Relaxed structures: P63/mcm Hf5Ge3(0001) on Fm-3m Cu(111)

1 cell of Hf5Ge3(0001) on 9 of Cu(111), with [2-1-10] along [10-1]; the film is strained by −4.5% and −4.5% in the plane and +2.4% along its normal. The learned potential PET-MAD placed the film on the substrate, for up to three pairs of terminations. DFT then relaxed up to 6 Å on each side of the interface, with the rest of the substrate held and the rest of the film rigid, and the same atoms of each slab alone.

The interface (54 Cu, 15 Ge and 25 Hf atoms), relaxed in r2SCAN+rVV10:
94
Lattice="7.5718 0 0 -3.7859 6.5574 0 0 0 38.4" pbc="T T F"
Cu 1.262 0.724 6.715
Cu 3.786 0.724 6.715
Cu 6.31 0.724 6.715
Cu 0.001 2.909 6.715
Cu 2.524 2.909 6.715
Cu 5.048 2.909 6.715
Cu -1.261 5.095 6.715
Cu 1.262 5.095 6.715
Cu 3.786 5.095 6.715
Cu 0 1.452 8.743
Cu 2.524 1.452 8.743
Cu 5.048 1.452 8.743
Cu -1.262 3.638 8.743
Cu 1.262 3.638 8.743
Cu 3.786 3.638 8.743
Cu -2.524 5.824 8.743
Cu 0 5.824 8.743
Cu 2.524 5.824 8.743
Cu 0.005 0.002 10.775
Cu 2.529 0.002 10.775
Cu 5.053 0.002 10.775
Cu -1.257 2.188 10.775
Cu 1.267 2.188 10.775
Cu 3.791 2.188 10.775
Cu -2.519 4.374 10.775
Cu 0.005 4.374 10.775
Cu 2.529 4.374 10.775
Cu 1.269 0.736 12.802
Cu 3.823 0.721 12.84
Cu 6.285 0.719 12.848
Cu 0.01 2.912 12.788
Cu 2.52 2.906 12.778
Cu 5.06 2.903 12.849
Cu 1.269 5.127 12.838
Cu -1.241 5.117 12.857
Cu 3.785 5.116 12.854
Cu -0.086 1.421 14.801
Cu 2.618 1.418 14.795
Cu -1.168 3.609 14.823
Cu 3.698 3.594 14.792
Cu 1.265 3.716 14.792
Cu -2.521 5.926 14.86
Cu 0.013 5.844 15.037
Cu 2.514 5.846 15.024
Cu 5.038 1.495 15.12
Cu 1.279 2.143 16.486
Cu 5.036 4.306 16.508
Cu 2.548 4.298 17.049
Cu 0.057 4.355 17.142
Cu 2.513 0.023 17.172
Cu -1.245 2.209 17.245
Cu 3.771 6.513 17.209
Cu 5.044 0.007 17.272
Cu 3.783 2.198 17.352
Hf 1.026 2.121 18.853
Hf -2.23 4.603 18.852
Hf 2.11 5.206 19.544
Ge 3.505 2.796 19.793
Ge 0.46 0.039 20.497
Hf 3.279 0.146 20.473
Hf 5.915 1.669 20.459
Ge -0.154 4.057 20.516
Hf 1.467 2.314 21.72
Hf 4.935 4.322 21.719
Ge 2.088 0.023 23.138
Ge -0.959 2.637 23.135
Hf 6.953 0.036 23.236
Hf 0.385 4.991 23.247
Ge 2.808 4.001 23.329
Hf 4.186 1.613 23.357
Hf 1.318 2.21 24.622
Hf -2.467 4.396 24.624
Ge 0.512 0.028 26.028
Hf 3.226 0.021 26.032
Hf 6.039 1.65 26.031
Ge 3.61 2.604 26.029
Ge -0.171 3.995 26.032
Hf 2.26 4.955 26.033
Hf 1.319 2.208 27.456
Hf -2.47 4.396 27.456
Hf 6.961 0.022 28.846
Hf 4.171 1.636 28.833
Hf 0.385 4.962 28.837
Ge 2.096 0.022 28.879
Ge -0.965 2.626 28.881
Ge 2.823 3.974 28.884
Hf 1.319 2.206 30.395
Hf -2.468 4.396 30.394
Hf 3.3 0.022 31.521
Hf 6.022 1.598 31.54
Hf 2.234 5.002 31.543
Ge 0.541 0.022 31.706
Ge 3.61 2.619 31.696
Ge -0.179 3.983 31.699

The strained slab of P63/mcm Hf5Ge3(0001) alone (15 Ge and 25 Hf atoms), relaxed in r2SCAN+rVV10:
40
Lattice="7.5718 0 0 -3.7859 6.5574 0 0 0 25.92" pbc="T T F"
Hf 1.323 2.203 6.518
Hf -2.465 4.384 6.518
Ge 0.566 0.015 7.778
Ge 3.594 2.638 7.786
Ge -0.191 3.952 7.779
Hf 3.295 0.016 8.258
Hf 6.014 1.584 8.251
Hf 2.23 5.002 8.255
Hf 1.321 2.2 9.389
Hf -2.464 4.388 9.389
Ge 2.115 0.016 10.848
Ge -0.968 2.608 10.848
Ge 2.819 3.982 10.848
Hf 6.978 0.016 10.949
Hf 4.172 1.636 10.949
Hf 0.389 4.958 10.951
Hf 1.323 2.204 12.281
Hf -2.462 4.389 12.284
Ge 0.517 0.021 13.688
Hf 3.231 0.014 13.692
Hf 6.044 1.644 13.691
Ge 3.615 2.598 13.689
Ge -0.166 3.989 13.692
Hf 2.264 4.948 13.693
Hf 1.324 2.202 15.116
Hf -2.465 4.389 15.116
Ge 2.101 0.015 16.539
Hf 6.966 0.016 16.506
Hf 4.176 1.63 16.493
Ge -0.96 2.619 16.541
Ge 2.828 3.968 16.544
Hf 0.39 4.955 16.497
Hf 1.324 2.2 18.055
Hf -2.463 4.389 18.054
Hf 3.305 0.016 19.181
Hf 6.027 1.592 19.2
Hf 2.239 4.996 19.203
Ge 0.546 0.015 19.366
Ge 3.615 2.612 19.356
Ge -0.174 3.977 19.359

The interface (54 Cu, 15 Ge and 25 Hf atoms), relaxed in r2SCAN+rVV10:
94
Lattice="7.5718 0 0 -3.7859 6.5574 0 0 0 38.4" pbc="T T F"
Cu 1.262 0.724 6.651
Cu 3.786 0.724 6.651
Cu 6.31 0.724 6.651
Cu 0.001 2.909 6.651
Cu 2.524 2.909 6.651
Cu 5.048 2.909 6.651
Cu -1.261 5.095 6.651
Cu 1.262 5.095 6.651
Cu 3.786 5.095 6.651
Cu 0 1.452 8.678
Cu 2.524 1.452 8.678
Cu 5.048 1.452 8.678
Cu -1.262 3.638 8.678
Cu 1.262 3.638 8.678
Cu 3.786 3.638 8.678
Cu -2.524 5.824 8.678
Cu 0 5.824 8.678
Cu 2.524 5.824 8.678
Cu 0.005 0.002 10.711
Cu 2.529 0.002 10.711
Cu 5.053 0.002 10.711
Cu -1.257 2.188 10.711
Cu 1.267 2.188 10.711
Cu 3.791 2.188 10.711
Cu -2.519 4.374 10.711
Cu 0.005 4.374 10.711
Cu 2.529 4.374 10.711
Cu 1.268 0.731 12.761
Cu 3.796 0.729 12.771
Cu 6.326 0.723 12.754
Cu 0.007 2.918 12.771
Cu 2.516 2.91 12.75
Cu 5.054 2.912 12.762
Cu -1.255 5.114 12.752
Cu 1.269 5.101 12.764
Cu 3.789 5.101 12.768
Cu 2.536 1.446 14.816
Cu 0.014 1.473 14.82
Cu 5.085 1.451 14.798
Cu 3.76 3.618 14.781
Cu -1.263 3.678 14.79
Cu 1.255 3.655 14.831
Cu -2.543 5.838 14.808
Cu 0.016 5.832 14.827
Cu 2.525 5.822 14.83
Cu -1.224 2.294 16.849
Cu 4.941 4.348 16.81
Cu -0.021 0.08 16.883
Cu 3.874 2.115 16.854
Cu 1.35 2.171 16.87
Cu 0.001 4.403 16.909
Cu 2.509 4.362 16.89
Cu -1.318 6.499 16.851
Cu 1.28 6.545 16.901
Ge 3.494 0.297 19.003
Ge 0.412 2.923 18.992
Ge 3.45 5.509 19.01
Hf 3.116 2.916 19.247
Hf -1.665 4.515 19.231
Hf 5.9 1.304 19.253
Hf 1.192 0.724 20.331
Hf 1.184 5.091 20.35
Ge 6.467 0.318 21.885
Hf 4.029 1.274 21.948
Hf -0.716 2.904 21.945
Ge 1.985 2.904 21.885
Ge -1.107 5.493 21.877
Hf 4.03 4.538 21.95
Hf 1.186 0.718 23.293
Hf 1.184 5.092 23.296
Ge 3.482 0.318 24.726
Hf 5.912 1.278 24.726
Ge 0.379 2.909 24.721
Hf 3.093 2.901 24.725
Hf -1.666 4.531 24.724
Ge 3.477 5.485 24.723
Hf 1.184 0.721 26.131
Hf 1.185 5.09 26.133
Ge 6.469 0.31 27.533
Ge 1.976 2.903 27.535
Ge -1.106 5.497 27.532
Hf 4.03 1.273 27.569
Hf -0.726 2.904 27.573
Hf 4.03 4.53 27.562
Hf 1.183 0.72 29.016
Hf 1.183 5.089 29.016
Hf 5.891 1.308 30.179
Hf 3.128 2.904 30.175
Hf -1.68 4.499 30.177
Ge 3.457 0.289 30.57
Ge 0.419 2.906 30.578
Ge 3.461 5.517 30.564
Hf 1.178 0.716 31.86
Hf 1.187 5.098 31.86

The strained slab of P63/mcm Hf5Ge3(0001) alone (15 Ge and 25 Hf atoms), relaxed in r2SCAN+rVV10:
40
Lattice="7.5718 0 0 -3.7859 6.5574 0 0 0 25.92" pbc="T T F"
Ge 3.478 0.32 6.488
Ge 0.382 2.904 6.452
Ge 3.478 5.489 6.469
Hf 5.894 1.305 6.785
Hf 3.128 2.905 6.793
Hf -1.675 4.509 6.771
Hf 1.176 0.726 7.828
Hf 1.187 5.079 7.827
Ge 6.46 0.312 9.386
Ge 1.978 2.901 9.393
Ge -1.11 5.493 9.378
Hf 4.024 1.268 9.474
Hf -0.721 2.903 9.461
Hf 4.024 4.536 9.466
Hf 1.18 0.713 10.807
Hf 1.178 5.089 10.805
Ge 3.475 0.314 12.241
Hf 5.906 1.274 12.241
Ge 0.373 2.904 12.236
Hf 3.087 2.897 12.241
Hf -1.673 4.527 12.239
Ge 3.47 5.481 12.238
Hf 1.177 0.717 13.646
Hf 1.179 5.086 13.648
Ge 6.462 0.306 15.048
Ge -1.112 5.492 15.047
Hf 4.024 1.269 15.084
Hf -0.732 2.9 15.088
Ge 1.97 2.899 15.05
Hf 4.023 4.526 15.077
Hf 1.177 0.716 16.531
Hf 1.177 5.085 16.531
Hf 5.885 1.303 17.694
Hf 3.122 2.9 17.69
Hf -1.687 4.495 17.692
Ge 3.451 0.285 18.085
Ge 0.412 2.902 18.093
Ge 3.455 5.513 18.079
Hf 1.172 0.712 19.375
Hf 1.18 5.094 19.375

The interface (54 Cu, 15 Ge and 25 Hf atoms), relaxed in r2SCAN+rVV10:
94
Lattice="7.5718 0 0 -3.7859 6.5574 0 0 0 40.32" pbc="T T F"
Cu 1.262 0.724 7.31
Cu 3.786 0.724 7.31
Cu 6.31 0.724 7.31
Cu 0.001 2.909 7.31
Cu 2.524 2.909 7.31
Cu 5.048 2.909 7.31
Cu -1.261 5.095 7.31
Cu 1.262 5.095 7.31
Cu 3.786 5.095 7.31
Cu 0 1.452 9.338
Cu 2.524 1.452 9.338
Cu 5.048 1.452 9.338
Cu -1.262 3.638 9.338
Cu 1.262 3.638 9.338
Cu 3.786 3.638 9.338
Cu -2.524 5.824 9.338
Cu 0 5.824 9.338
Cu 2.524 5.824 9.338
Cu 0.005 0.002 11.37
Cu 2.529 0.002 11.37
Cu 5.053 0.002 11.37
Cu -1.257 2.188 11.37
Cu 1.267 2.188 11.37
Cu 3.791 2.188 11.37
Cu -2.519 4.374 11.37
Cu 0.005 4.374 11.37
Cu 2.529 4.374 11.37
Cu 1.252 0.746 13.397
Cu 3.813 0.747 13.395
Cu 2.527 2.962 13.376
Cu -1.254 5.081 13.398
Cu 1.305 5.083 13.38
Cu 3.751 5.077 13.37
Cu 6.309 0.727 13.511
Cu 0.012 2.913 13.507
Cu 5.055 2.927 13.51
Cu 2.533 1.632 15.293
Cu -2.672 5.751 15.274
Cu 0.146 5.768 15.291
Cu -0.008 1.443 15.629
Cu 5.044 1.497 15.629
Cu 3.772 3.645 15.618
Cu -1.231 3.659 15.625
Cu 1.26 3.672 15.615
Cu 2.54 5.834 15.625
Cu 2.504 0 16.781
Cu 1.339 2.149 17.582
Cu -2.52 4.491 17.576
Cu 1.166 6.542 17.585
Cu 2.516 4.393 17.741
Cu 3.834 2.233 17.84
Cu -0.017 4.345 17.838
Cu 7.523 0.052 17.865
Cu -1.26 2.209 17.91
Hf 2.525 0.044 19.058
Hf -2.166 3.803 20.246
Hf 5.414 0.65 20.258
Hf 0.568 2.223 20.264
Ge 0.305 4.831 20.337
Ge 3.286 2.262 20.371
Ge 4.021 6.136 20.396
Hf 2.523 4.406 21.654
Hf 2.554 0.03 21.791
Ge 1.734 2.229 23.145
Ge -2.749 4.79 23.131
Hf -0.303 0.598 23.246
Hf 4.455 2.211 23.232
Hf -0.317 3.838 23.226
Ge 1.063 6.187 23.16
Hf 2.535 0.026 24.579
Hf 2.546 4.399 24.571
Hf 5.39 0.585 26.005
Hf 0.634 2.215 26.006
Ge 3.345 2.209 26.003
Hf -2.187 3.835 26.004
Ge 0.241 4.795 26.001
Ge -3.536 6.187 26.005
Hf 2.541 0.027 27.413
Hf 2.538 4.398 27.411
Hf -0.298 0.595 28.791
Hf 4.458 2.198 28.79
Hf -0.324 3.833 28.789
Ge 1.765 2.236 28.87
Ge -2.771 4.804 28.871
Ge 1.057 6.151 28.866
Hf 2.541 0.026 30.273
Hf 2.534 4.397 30.413
Hf 5.377 0.667 31.444
Hf 0.565 2.169 31.45
Hf -2.115 3.813 31.454
Ge 3.279 2.322 32.042
Ge 0.373 4.805 32.038
Ge 3.97 6.079 32.03
Hf 2.532 0.024 33.097

The strained slab of P63/mcm Hf5Ge3(0001) alone (15 Ge and 25 Hf atoms), relaxed in r2SCAN+rVV10:
40
Lattice="7.5718 0 0 -3.7859 6.5574 0 0 0 28" pbc="T T F"
Hf 2.545 0.062 6.908
Ge 0.314 4.845 8.03
Ge 4.019 6.146 8.041
Ge 3.296 2.285 8.059
Hf 5.404 0.673 8.553
Hf 0.569 2.221 8.561
Hf -2.136 3.83 8.552
Hf 2.536 4.426 9.546
Hf 2.541 0.047 9.727
Ge 1.748 2.26 11.128
Ge -2.767 4.813 11.126
Ge 1.063 6.186 11.132
Hf -0.296 0.614 11.239
Hf 4.445 2.222 11.237
Hf -0.32 3.864 11.237
Hf 2.535 0.047 12.567
Hf 2.541 4.419 12.568
Hf 5.388 0.606 14.009
Hf 0.632 2.236 14.01
Ge 3.342 2.23 14.006
Hf -2.189 3.857 14.007
Ge 0.239 4.817 14.005
Ge -3.538 6.209 14.009
Hf 2.539 0.048 15.417
Hf 2.536 4.42 15.415
Hf -0.3 0.617 16.794
Hf 4.456 2.22 16.794
Hf -0.327 3.854 16.793
Ge 1.763 2.258 16.874
Ge -2.774 4.826 16.874
Ge 1.054 6.173 16.869
Hf 2.539 0.047 18.277
Hf 2.531 4.419 18.417
Hf 5.375 0.689 19.447
Hf 0.563 2.19 19.453
Hf -2.117 3.834 19.458
Ge 3.277 2.344 20.045
Ge 0.37 4.827 20.042
Ge 3.967 6.101 20.033
Hf 2.53 0.046 21.101
